Relaxed structures from a DFT study of hexafluoroacetylacetone (enol) adsorbed on Mo(110), with half a layer of O in threefold hollows (2×1)

They can include metastable forms and reference structures, such as a clean host or a free molecule. Learned potentials proposed many of the starting structures, and made any amorphous part.

A slab (C5F6H2Mo64O10), relaxed in r2SCAN+rVV10 with the first 32 atoms held:
87
Lattice="10.8912 0 0 -3.6304 10.2683 0 0 0 29" pbc="T T F"
Mo 0.908 1.284 5
Mo 3.63 1.284 5
Mo 6.353 1.284 5
Mo 9.076 1.284 5
Mo 0 3.851 5
Mo 2.723 3.851 5
Mo 5.446 3.851 5
Mo 8.168 3.851 5
Mo -0.908 6.418 5
Mo 1.815 6.418 5
Mo 4.538 6.418 5
Mo 7.261 6.418 5
Mo -1.815 8.985 5
Mo 0.908 8.985 5
Mo 3.63 8.985 5
Mo 6.353 8.985 5
Mo 0 0 7.223
Mo 2.723 0 7.223
Mo 5.446 0 7.223
Mo 8.168 0 7.223
Mo -0.908 2.567 7.223
Mo 1.815 2.567 7.223
Mo 4.538 2.567 7.223
Mo 7.261 2.567 7.223
Mo -1.815 5.134 7.223
Mo 0.908 5.134 7.223
Mo 3.63 5.134 7.223
Mo 6.353 5.134 7.223
Mo -2.723 7.701 7.223
Mo 0 7.701 7.223
Mo 2.723 7.701 7.223
Mo 5.446 7.701 7.223
Mo 3.614 1.306 9.411
Mo 2.697 3.858 9.42
Mo 8.148 3.868 9.43
Mo 1.791 6.409 9.385
Mo 0.899 8.993 9.402
Mo 0.89 1.291 9.509
Mo 6.348 1.291 9.466
Mo 9.076 1.295 9.451
Mo -0.01 3.858 9.481
Mo 5.441 3.863 9.48
Mo -0.927 6.428 9.482
Mo 4.518 6.411 9.454
Mo 7.226 6.448 9.474
Mo -1.828 8.995 9.498
Mo 3.634 8.97 9.452
Mo 6.338 8.987 9.489
Mo 5.354 0.115 11.578
Mo 4.43 2.649 11.628
Mo 3.518 5.244 11.601
Mo 8.99 5.179 11.628
Mo 0.077 7.654 11.649
Mo 2.625 7.761 11.577
Mo 8.146 0.016 11.667
Mo 1.837 2.531 11.687
Mo 7.24 2.596 11.666
Mo 9.843 2.657 11.676
Mo 0.931 5.085 11.681
Mo 6.356 5.162 11.721
Mo -2.742 7.802 11.715
Mo -0.856 10.266 11.65
Mo 7.185 10.261 11.739
Mo 5.45 7.722 11.865
O 1.435 0.931 12.847
O 6.737 0.972 12.776
O 0.43 3.486 12.825
O 5.818 3.515 12.799
O -0.512 6.044 12.789
O -1.172 8.642 12.828
O 3.859 8.655 12.799
O 4.867 5.999 12.852
O 9.565 0.9 13.204
O 7.495 8.825 13.561
C 6.203 8.352 14.037
H -2.722 9.069 14.23
C 9.205 0.464 14.443
F 7.16 6.177 14.438
F 8.061 2.514 14.758
C 5.571 9.443 14.812
C 6.493 7.21 14.999
C 8.831 1.591 15.368
F 5.376 6.746 15.546
F 9.937 2.235 15.784
H 5.139 9.209 15.776
F 7.302 7.633 16.013
F 8.175 1.156 16.447

A slab (C5F6H2Mo64O10), relaxed in r2SCAN+rVV10 with the first 32 atoms held:
87
Lattice="10.8912 0 0 -3.6304 10.2683 0 0 0 29" pbc="T T F"
Mo 0.908 1.284 5
Mo 3.63 1.284 5
Mo 6.353 1.284 5
Mo 9.076 1.284 5
Mo 0 3.851 5
Mo 2.723 3.851 5
Mo 5.446 3.851 5
Mo 8.168 3.851 5
Mo -0.908 6.418 5
Mo 1.815 6.418 5
Mo 4.538 6.418 5
Mo 7.261 6.418 5
Mo -1.815 8.985 5
Mo 0.908 8.985 5
Mo 3.63 8.985 5
Mo 6.353 8.985 5
Mo 0 0 7.223
Mo 2.723 0 7.223
Mo 5.446 0 7.223
Mo 8.168 0 7.223
Mo -0.908 2.567 7.223
Mo 1.815 2.567 7.223
Mo 4.538 2.567 7.223
Mo 7.261 2.567 7.223
Mo -1.815 5.134 7.223
Mo 0.908 5.134 7.223
Mo 3.63 5.134 7.223
Mo 6.353 5.134 7.223
Mo -2.723 7.701 7.223
Mo 0 7.701 7.223
Mo 2.723 7.701 7.223
Mo 5.446 7.701 7.223
Mo 3.595 1.285 9.417
Mo 9.052 1.297 9.432
Mo 2.696 3.85 9.395
Mo 1.811 6.43 9.407
Mo 0.895 9.012 9.406
Mo 6.346 8.996 9.447
Mo 0.888 1.294 9.49
Mo 6.351 1.298 9.476
Mo 5.421 3.846 9.457
Mo -0.02 3.873 9.491
Mo 8.137 3.887 9.483
Mo -0.9 6.429 9.475
Mo 4.541 6.396 9.457
Mo 7.252 6.401 9.477
Mo -1.836 8.994 9.495
Mo 3.63 8.99 9.47
Mo 5.328 0.08 11.62
Mo 9.892 2.596 11.628
Mo 4.407 2.658 11.585
Mo 3.546 5.222 11.595
Mo 0.056 7.707 11.638
Mo 8.129 7.708 11.641
Mo 2.65 7.813 11.582
Mo 8.148 0.013 11.675
Mo 10.749 0.111 11.683
Mo 1.827 2.532 11.686
Mo 7.261 2.566 11.725
Mo 0.975 5.107 11.659
Mo 5.434 7.695 11.672
Mo -0.895 10.236 11.688
Mo 9.024 5.26 11.795
Mo 6.406 5.131 11.907
O 1.333 0.927 12.829
O 6.714 0.924 12.8
O 5.723 3.403 12.814
O 0.378 3.493 12.789
O -0.266 6.138 12.839
O 4.833 6.08 12.827
O -1.327 8.595 12.815
O 4.033 8.66 12.79
O 6.887 8.45 13.172
O 8.621 5.355 13.9
C 7.177 5.452 14.112
H -1.729 5.982 14.411
C 6.794 7.988 14.443
F 7.432 3.129 14.671
C 6.847 6.713 14.85
F 5.637 9.972 14.97
C 6.926 4.303 15.096
F 5.633 4.152 15.377
C 6.598 9.135 15.409
F -3.163 9.855 15.506
H 6.661 6.599 15.912
F 7.559 4.539 16.28
F 6.26 8.727 16.634

A slab (C5F6H2Mo64O10), relaxed in r2SCAN+rVV10 with the first 32 atoms held:
87
Lattice="10.8912 0 0 -3.6304 10.2683 0 0 0 29" pbc="T T F"
Mo 0.908 1.284 5
Mo 3.63 1.284 5
Mo 6.353 1.284 5
Mo 9.076 1.284 5
Mo 0 3.851 5
Mo 2.723 3.851 5
Mo 5.446 3.851 5
Mo 8.168 3.851 5
Mo -0.908 6.418 5
Mo 1.815 6.418 5
Mo 4.538 6.418 5
Mo 7.261 6.418 5
Mo -1.815 8.985 5
Mo 0.908 8.985 5
Mo 3.63 8.985 5
Mo 6.353 8.985 5
Mo 0 0 7.223
Mo 2.723 0 7.223
Mo 5.446 0 7.223
Mo 8.168 0 7.223
Mo -0.908 2.567 7.223
Mo 1.815 2.567 7.223
Mo 4.538 2.567 7.223
Mo 7.261 2.567 7.223
Mo -1.815 5.134 7.223
Mo 0.908 5.134 7.223
Mo 3.63 5.134 7.223
Mo 6.353 5.134 7.223
Mo -2.723 7.701 7.223
Mo 0 7.701 7.223
Mo 2.723 7.701 7.223
Mo 5.446 7.701 7.223
Mo 3.614 1.302 9.438
Mo 9.062 1.3 9.412
Mo 2.704 3.866 9.444
Mo 8.15 3.865 9.419
Mo 1.808 6.429 9.444
Mo 7.233 6.433 9.421
Mo 0.894 8.999 9.427
Mo 6.34 9.005 9.428
Mo 0.903 1.293 9.48
Mo 6.352 1.288 9.478
Mo -0.007 3.85 9.473
Mo 5.429 3.866 9.494
Mo -0.911 6.427 9.465
Mo 4.523 6.427 9.527
Mo -1.823 8.995 9.48
Mo 3.629 9.001 9.47
Mo 5.341 0.04 11.625
Mo 10.784 0.106 11.627
Mo 9.888 2.648 11.617
Mo 4.427 2.677 11.631
Mo 8.946 5.239 11.599
Mo 2.583 7.785 11.645
Mo 8.043 7.77 11.634
Mo 1.826 2.546 11.704
Mo 7.299 2.517 11.674
Mo 0.907 5.114 11.693
Mo 6.389 5.099 11.69
Mo 3.53 5.169 11.709
Mo -0.032 7.704 11.658
Mo 5.453 7.661 11.687
Mo 4.562 10.219 11.681
Mo -0.885 10.252 11.697
O 1.308 0.919 12.811
O 6.756 0.894 12.786
O 5.927 3.432 12.83
O 0.394 3.472 12.825
O -0.535 6.058 12.771
O -1.455 8.634 12.798
O 4.082 8.621 12.822
O 5.076 5.981 13.118
O 2.389 6.178 13.252
H 5.493 3.969 14.346
C 2.634 6.55 14.532
F 0.798 8.039 14.534
C 5 5.824 14.562
F 7.369 5.669 14.713
F 6.525 7.672 14.723
O 4.886 4.502 14.911
C 6.321 6.405 15.125
C 3.814 6.52 15.142
C 1.403 7.055 15.247
F 0.509 6.076 15.412
H 3.89 6.866 16.162
F 1.693 7.561 16.447
F 6.308 6.392 16.457

A slab (C5F6H2Mo64O10), relaxed in r2SCAN+rVV10 with the first 32 atoms held:
87
Lattice="10.8912 0 0 -3.6304 10.2683 0 0 0 29" pbc="T T F"
Mo 0.908 1.284 5
Mo 3.63 1.284 5
Mo 6.353 1.284 5
Mo 9.076 1.284 5
Mo 0 3.851 5
Mo 2.723 3.851 5
Mo 5.446 3.851 5
Mo 8.168 3.851 5
Mo -0.908 6.418 5
Mo 1.815 6.418 5
Mo 4.538 6.418 5
Mo 7.261 6.418 5
Mo -1.815 8.985 5
Mo 0.908 8.985 5
Mo 3.63 8.985 5
Mo 6.353 8.985 5
Mo 0 0 7.223
Mo 2.723 0 7.223
Mo 5.446 0 7.223
Mo 8.168 0 7.223
Mo -0.908 2.567 7.223
Mo 1.815 2.567 7.223
Mo 4.538 2.567 7.223
Mo 7.261 2.567 7.223
Mo -1.815 5.134 7.223
Mo 0.908 5.134 7.223
Mo 3.63 5.134 7.223
Mo 6.353 5.134 7.223
Mo -2.723 7.701 7.223
Mo 0 7.701 7.223
Mo 2.723 7.701 7.223
Mo 5.446 7.701 7.223
Mo 3.616 1.311 9.423
Mo 2.696 3.88 9.43
Mo 8.15 3.854 9.424
Mo 1.78 6.441 9.427
Mo 7.252 6.408 9.425
Mo 0.884 9 9.411
Mo 6.355 9.007 9.43
Mo 0.903 1.3 9.505
Mo 6.349 1.29 9.477
Mo 9.088 1.285 9.452
Mo -0.007 3.868 9.483
Mo 5.437 3.857 9.48
Mo -0.919 6.421 9.482
Mo 4.533 6.423 9.471
Mo -1.819 8.997 9.505
Mo 3.626 8.986 9.455
Mo 5.372 0.11 11.598
Mo 4.427 2.674 11.629
Mo 3.498 5.208 11.62
Mo 5.431 7.641 11.639
Mo 8.021 7.711 11.574
Mo 2.589 7.814 11.597
Mo 2.772 0.019 11.661
Mo 7.254 2.55 11.673
Mo 1.82 2.554 11.689
Mo 9.834 2.632 11.651
Mo 0.897 5.133 11.702
Mo 6.367 5.08 11.695
Mo 8.975 5.172 11.653
Mo 0.066 7.739 11.74
Mo 4.539 10.232 11.66
Mo 7.215 10.229 11.775
O 6.77 0.913 12.798
O 0.413 3.519 12.809
O 5.829 3.474 12.82
O 4.918 6.015 12.787
O -0.592 6.12 12.825
O 4.065 8.564 12.793
O 1.461 0.96 12.855
O 9.704 0.991 13.258
O -0.418 9.012 13.303
O 7.518 8.788 13.384
H -1.07 8.82 13.99
C 9.713 0.827 14.57
C 7.18 8.886 14.646
F 8.27 2.697 14.67
F 7.042 6.558 14.972
C 6.544 9.972 15.225
C 9.189 2 15.364
F -1.955 7.516 15.394
C 7.588 7.685 15.458
F -0.712 2.857 15.672
H 6.399 9.938 16.295
F 8.628 1.606 16.514
F 7.255 7.792 16.743

A slab (C5F6H2Mo64O10), relaxed in r2SCAN+rVV10 with the first 32 atoms held:
87
Lattice="10.8912 0 0 -3.6304 10.2683 0 0 0 29" pbc="T T F"
Mo 0.908 1.284 5
Mo 3.63 1.284 5
Mo 6.353 1.284 5
Mo 9.076 1.284 5
Mo 0 3.851 5
Mo 2.723 3.851 5
Mo 5.446 3.851 5
Mo 8.168 3.851 5
Mo -0.908 6.418 5
Mo 1.815 6.418 5
Mo 4.538 6.418 5
Mo 7.261 6.418 5
Mo -1.815 8.985 5
Mo 0.908 8.985 5
Mo 3.63 8.985 5
Mo 6.353 8.985 5
Mo 0 0 7.223
Mo 2.723 0 7.223
Mo 5.446 0 7.223
Mo 8.168 0 7.223
Mo -0.908 2.567 7.223
Mo 1.815 2.567 7.223
Mo 4.538 2.567 7.223
Mo 7.261 2.567 7.223
Mo -1.815 5.134 7.223
Mo 0.908 5.134 7.223
Mo 3.63 5.134 7.223
Mo 6.353 5.134 7.223
Mo -2.723 7.701 7.223
Mo 0 7.701 7.223
Mo 2.723 7.701 7.223
Mo 5.446 7.701 7.223
Mo 3.613 1.293 9.443
Mo 9.059 1.297 9.414
Mo 8.146 3.863 9.416
Mo 1.808 6.428 9.439
Mo 7.239 6.435 9.425
Mo 0.897 9.001 9.428
Mo 6.336 9.001 9.422
Mo 0.895 1.278 9.463
Mo 6.344 1.292 9.483
Mo -0.016 3.847 9.454
Mo 2.713 3.855 9.455
Mo 5.419 3.869 9.514
Mo -0.914 6.425 9.468
Mo 4.526 6.431 9.512
Mo -1.824 8.993 9.48
Mo 3.627 8.998 9.471
Mo 5.343 0.066 11.633
Mo 10.793 0.114 11.618
Mo 9.893 2.678 11.608
Mo 8.941 5.229 11.618
Mo 8.041 7.797 11.636
Mo 7.29 2.533 11.678
Mo 1.797 2.566 11.684
Mo 4.49 2.586 11.7
Mo 0.859 5.147 11.666
Mo 3.461 5.146 11.732
Mo 6.39 5.092 11.686
Mo -0.025 7.711 11.665
Mo 2.587 7.735 11.652
Mo 5.454 7.68 11.665
Mo 4.562 10.218 11.681
Mo -0.891 10.262 11.694
O 1.312 0.909 12.814
O 6.785 0.898 12.796
O 0.397 3.495 12.823
O 5.954 3.483 12.841
O -0.556 6.083 12.79
O -1.44 8.638 12.803
O 4.068 8.609 12.811
O 5.057 6.03 13.02
O 3.271 3.487 13.212
O 2.306 6.105 13.238
H 5.01 6.021 13.986
C 3.291 3.636 14.551
C 2.392 5.939 14.571
F 4.716 1.771 14.758
F 1.04 7.855 14.765
C 2.842 4.782 15.176
C 3.667 2.407 15.319
F 2.659 1.509 15.35
C 2.01 7.144 15.374
F 3.052 7.993 15.547
H 2.849 4.775 16.258
F 3.985 2.697 16.587
F 1.579 6.809 16.597

A slab (C5F6H2Mo64O10), relaxed in rev-vdW-DF2 with the first 32 atoms held:
87
Lattice="10.9054 0 0 -3.6351 10.2817 0 0 0 29.0377" pbc="T T F"
Mo 0.909 1.286 5.007
Mo 3.635 1.286 5.007
Mo 6.361 1.286 5.007
Mo 9.088 1.286 5.007
Mo 0 3.856 5.007
Mo 2.727 3.856 5.007
Mo 5.453 3.856 5.007
Mo 8.179 3.856 5.007
Mo -0.909 6.426 5.007
Mo 1.817 6.426 5.007
Mo 4.544 6.426 5.007
Mo 7.27 6.426 5.007
Mo -1.817 8.997 5.007
Mo 0.909 8.997 5.007
Mo 3.635 8.997 5.007
Mo 6.361 8.997 5.007
Mo 0 0 7.232
Mo 2.727 0 7.232
Mo 5.453 0 7.232
Mo 8.179 0 7.232
Mo -0.909 2.57 7.232
Mo 1.817 2.57 7.232
Mo 4.544 2.57 7.232
Mo 7.27 2.57 7.232
Mo -1.817 5.141 7.232
Mo 0.909 5.141 7.232
Mo 3.635 5.141 7.232
Mo 6.361 5.141 7.232
Mo -2.727 7.711 7.232
Mo 0 7.711 7.232
Mo 2.727 7.711 7.232
Mo 5.453 7.711 7.232
Mo 3.617 1.31 9.421
Mo 2.698 3.865 9.43
Mo 8.158 3.875 9.44
Mo 1.791 6.419 9.397
Mo 0.897 9.006 9.413
Mo 0.888 1.293 9.521
Mo 6.357 1.292 9.476
Mo 9.089 1.296 9.462
Mo -0.013 3.864 9.492
Mo 5.447 3.87 9.493
Mo -0.931 6.438 9.496
Mo 4.523 6.423 9.468
Mo 7.233 6.459 9.485
Mo -1.833 9.009 9.509
Mo 3.639 8.981 9.464
Mo 6.343 8.999 9.503
Mo 5.356 0.121 11.591
Mo 4.428 2.662 11.642
Mo 8.996 5.195 11.646
Mo 3.517 5.252 11.616
Mo 2.626 7.78 11.594
Mo 2.769 0.003 11.66
Mo 8.149 0.02 11.683
Mo 1.829 2.542 11.696
Mo 7.239 2.604 11.674
Mo 9.851 2.663 11.691
Mo 0.923 5.097 11.69
Mo 6.354 5.173 11.73
Mo 0.072 7.672 11.66
Mo -2.748 7.813 11.726
Mo 7.195 10.28 11.759
Mo 5.451 7.738 11.887
O 6.742 0.977 12.8
O 0.431 3.496 12.847
O 5.827 3.523 12.822
O -0.505 6.055 12.813
O 3.865 8.674 12.831
O 1.439 0.937 12.871
O 4.872 6.01 12.874
O -1.167 8.66 12.852
O 9.564 0.901 13.222
O 7.503 8.831 13.583
C 6.211 8.362 14.076
H -2.706 9.072 14.249
C 9.222 0.473 14.478
F 7.177 6.175 14.488
F 8.097 2.548 14.827
C 5.581 9.459 14.849
C 6.501 7.216 15.045
C 8.875 1.604 15.419
F 5.373 6.749 15.597
F 10.008 2.235 15.823
H 5.156 9.226 15.825
F 7.313 7.649 16.072
F 8.23 1.164 16.517

A slab (C5F6H2Mo64O10), relaxed in vdW-DF2 with the first 32 atoms held:
87
Lattice="11.1831 0 0 -3.7277 10.5435 0 0 0 29.7772" pbc="T T F"
Mo 0.932 1.318 5.134
Mo 3.727 1.318 5.134
Mo 6.523 1.318 5.134
Mo 9.319 1.318 5.134
Mo 0 3.954 5.134
Mo 2.796 3.954 5.134
Mo 5.592 3.954 5.134
Mo 8.387 3.954 5.134
Mo -0.932 6.59 5.134
Mo 1.864 6.59 5.134
Mo 4.66 6.59 5.134
Mo 7.456 6.59 5.134
Mo -1.864 9.226 5.134
Mo 0.932 9.226 5.134
Mo 3.727 9.226 5.134
Mo 6.523 9.226 5.134
Mo 0 0 7.417
Mo 2.796 0 7.417
Mo 5.592 0 7.417
Mo 8.387 0 7.417
Mo -0.932 2.636 7.417
Mo 1.864 2.636 7.417
Mo 4.66 2.636 7.417
Mo 7.456 2.636 7.417
Mo -1.864 5.272 7.417
Mo 0.932 5.272 7.417
Mo 3.727 5.272 7.417
Mo 6.523 5.272 7.417
Mo -2.796 7.907 7.417
Mo 0 7.907 7.417
Mo 2.796 7.907 7.417
Mo 5.592 7.907 7.417
Mo 1.833 6.588 9.645
Mo 0.916 1.327 9.749
Mo 3.715 1.349 9.654
Mo 6.53 1.32 9.724
Mo 9.316 1.327 9.706
Mo -0.019 3.964 9.745
Mo 2.757 3.958 9.665
Mo 5.595 3.968 9.729
Mo 8.359 3.966 9.678
Mo -0.953 6.615 9.748
Mo 4.635 6.585 9.712
Mo 7.422 6.633 9.743
Mo -1.855 9.243 9.731
Mo 0.925 9.239 9.658
Mo 3.733 9.201 9.713
Mo 6.509 9.207 9.736
Mo 5.503 0.119 11.891
Mo 4.524 2.722 11.925
Mo 9.211 5.298 11.943
Mo 3.58 5.367 11.895
Mo 2.697 8.004 11.904
Mo 2.869 0.003 11.951
Mo 1.894 2.598 12.001
Mo 7.457 2.632 11.99
Mo 10.098 2.78 11.976
Mo 0.963 5.239 11.999
Mo 6.539 5.255 12.031
Mo 0.081 7.878 11.974
Mo 4.668 10.526 11.992
Mo 7.405 10.534 11.975
Mo 8.307 8.059 12.11
Mo 5.667 7.884 12.259
O 1.443 0.923 13.138
O 6.932 0.969 13.108
O 0.441 3.582 13.141
O 5.97 3.565 13.112
O 4.945 6.105 13.136
O -0.544 6.215 13.106
O -1.198 8.936 13.164
O 4.031 8.858 13.154
O 9.86 0.613 13.607
O 7.932 8.061 14.295
C 6.457 8.162 14.568
H -2.691 8.651 14.843
C 9.797 0.159 14.897
F 6.706 5.785 15.072
C 6.147 9.426 15.323
F 8.544 2.117 15.482
C 6.209 6.982 15.533
F 4.884 6.829 15.818
C 9.601 1.322 15.867
F -0.467 2.127 15.879
H 5.992 9.307 16.388
F 6.855 7.177 16.756
F 9.366 0.918 17.148

A slab (C5F6H2Mo64O10), relaxed in rev-vdW-DF2 with the first 32 atoms held:
87
Lattice="10.9054 0 0 -3.6351 10.2817 0 0 0 29.0377" pbc="T T F"
Mo 0.909 1.286 5.007
Mo 3.635 1.286 5.007
Mo 6.361 1.286 5.007
Mo 9.088 1.286 5.007
Mo 0 3.856 5.007
Mo 2.727 3.856 5.007
Mo 5.453 3.856 5.007
Mo 8.179 3.856 5.007
Mo -0.909 6.426 5.007
Mo 1.817 6.426 5.007
Mo 4.544 6.426 5.007
Mo 7.27 6.426 5.007
Mo -1.817 8.997 5.007
Mo 0.909 8.997 5.007
Mo 3.635 8.997 5.007
Mo 6.361 8.997 5.007
Mo 0 0 7.232
Mo 2.727 0 7.232
Mo 5.453 0 7.232
Mo 8.179 0 7.232
Mo -0.909 2.57 7.232
Mo 1.817 2.57 7.232
Mo 4.544 2.57 7.232
Mo 7.27 2.57 7.232
Mo -1.817 5.141 7.232
Mo 0.909 5.141 7.232
Mo 3.635 5.141 7.232
Mo 6.361 5.141 7.232
Mo -2.727 7.711 7.232
Mo 0 7.711 7.232
Mo 2.727 7.711 7.232
Mo 5.453 7.711 7.232
Mo 9.069 1.3 9.424
Mo 8.155 3.869 9.428
Mo 7.247 6.445 9.435
Mo 0.898 9.013 9.439
Mo 6.343 9.014 9.433
Mo 0.895 1.281 9.475
Mo 3.614 1.296 9.454
Mo 6.35 1.294 9.495
Mo -0.016 3.853 9.466
Mo 2.716 3.861 9.466
Mo 5.423 3.875 9.527
Mo -0.914 6.433 9.481
Mo 1.811 6.436 9.45
Mo 4.529 6.439 9.524
Mo -1.828 9.006 9.492
Mo 3.63 9.009 9.482
Mo 5.348 0.071 11.648
Mo 10.805 0.124 11.634
Mo 9.9 2.686 11.625
Mo 8.948 5.244 11.634
Mo 8.047 7.814 11.649
Mo 2.735 0.001 11.704
Mo 7.296 2.541 11.689
Mo 1.792 2.577 11.7
Mo 4.496 2.593 11.712
Mo 6.392 5.105 11.698
Mo 0.854 5.16 11.682
Mo 3.47 5.153 11.747
Mo -0.034 7.725 11.672
Mo 5.454 7.694 11.675
Mo 2.588 7.75 11.668
Mo 4.562 10.237 11.69
O 1.318 0.916 12.841
O 6.799 0.902 12.82
O 0.392 3.505 12.849
O -0.556 6.095 12.816
O 4.076 8.626 12.834
O -1.439 8.653 12.825
O 5.965 3.488 12.865
O 5.07 6.044 13.041
O 3.27 3.481 13.236
O 2.312 6.122 13.259
H 5.036 6.035 14.019
C 3.294 3.633 14.581
C 2.414 5.96 14.598
F 4.655 1.7 14.78
F 1.152 7.958 14.792
C 2.858 4.793 15.204
C 3.657 2.408 15.373
C 2.061 7.17 15.421
F 2.602 1.554 15.494
F 3.152 7.956 15.67
H 2.874 4.79 16.294
F 4.058 2.728 16.624
F 1.554 6.822 16.626

A slab (C5F6H2Mo64O10), relaxed in vdW-DF2 with the first 32 atoms held:
87
Lattice="11.1831 0 0 -3.7277 10.5435 0 0 0 29.7772" pbc="T T F"
Mo 0.932 1.318 5.134
Mo 3.727 1.318 5.134
Mo 6.523 1.318 5.134
Mo 9.319 1.318 5.134
Mo 0 3.954 5.134
Mo 2.796 3.954 5.134
Mo 5.592 3.954 5.134
Mo 8.387 3.954 5.134
Mo -0.932 6.59 5.134
Mo 1.864 6.59 5.134
Mo 4.66 6.59 5.134
Mo 7.456 6.59 5.134
Mo -1.864 9.226 5.134
Mo 0.932 9.226 5.134
Mo 3.727 9.226 5.134
Mo 6.523 9.226 5.134
Mo 0 0 7.417
Mo 2.796 0 7.417
Mo 5.592 0 7.417
Mo 8.387 0 7.417
Mo -0.932 2.636 7.417
Mo 1.864 2.636 7.417
Mo 4.66 2.636 7.417
Mo 7.456 2.636 7.417
Mo -1.864 5.272 7.417
Mo 0.932 5.272 7.417
Mo 3.727 5.272 7.417
Mo 6.523 5.272 7.417
Mo -2.796 7.907 7.417
Mo 0 7.907 7.417
Mo 2.796 7.907 7.417
Mo 5.592 7.907 7.417
Mo 0.928 1.315 9.721
Mo 3.712 1.328 9.695
Mo 6.509 1.33 9.742
Mo 9.301 1.337 9.662
Mo -0.011 3.955 9.71
Mo 2.795 3.962 9.708
Mo 8.36 3.968 9.666
Mo -0.937 6.6 9.715
Mo 1.864 6.604 9.691
Mo 7.433 6.61 9.672
Mo -1.869 9.234 9.734
Mo 0.924 9.244 9.683
Mo 3.725 9.24 9.729
Mo 6.508 9.247 9.668
Mo 5.556 3.977 9.777
Mo 4.647 6.603 9.784
Mo 11.063 0.109 11.928
Mo 10.121 2.733 11.918
Mo 0.877 5.247 11.944
Mo 9.15 5.369 11.926
Mo 8.249 8.012 11.941
Mo 5.468 0.08 11.952
Mo 1.843 2.599 11.975
Mo 7.497 2.592 11.988
Mo 4.586 2.653 12.028
Mo 6.582 5.231 11.999
Mo -0.002 7.895 11.972
Mo 2.644 7.934 11.975
Mo 5.625 7.893 11.975
Mo -0.897 10.52 12.012
Mo 4.695 10.49 11.991
Mo 3.493 5.273 12.097
O 1.34 0.911 13.13
O 6.969 0.914 13.121
O 0.404 3.563 13.125
O -0.558 6.213 13.098
O -1.466 8.843 13.123
O 4.192 8.846 13.128
O 6.133 3.574 13.159
O 5.256 6.221 13.373
O 3.435 3.65 13.662
O 2.474 6.343 13.716
H 5.283 6.246 14.345
C 3.41 3.8 15
C 2.542 6.141 15.037
F 4.858 1.91 15.287
F 1.112 8.043 15.306
C 2.97 4.957 15.641
F 2.715 1.633 15.73
C 3.747 2.549 15.787
C 2.146 7.34 15.877
F 3.199 8.229 16.011
H 2.949 4.931 16.72
F 3.979 2.819 17.109
F 1.763 6.984 17.142
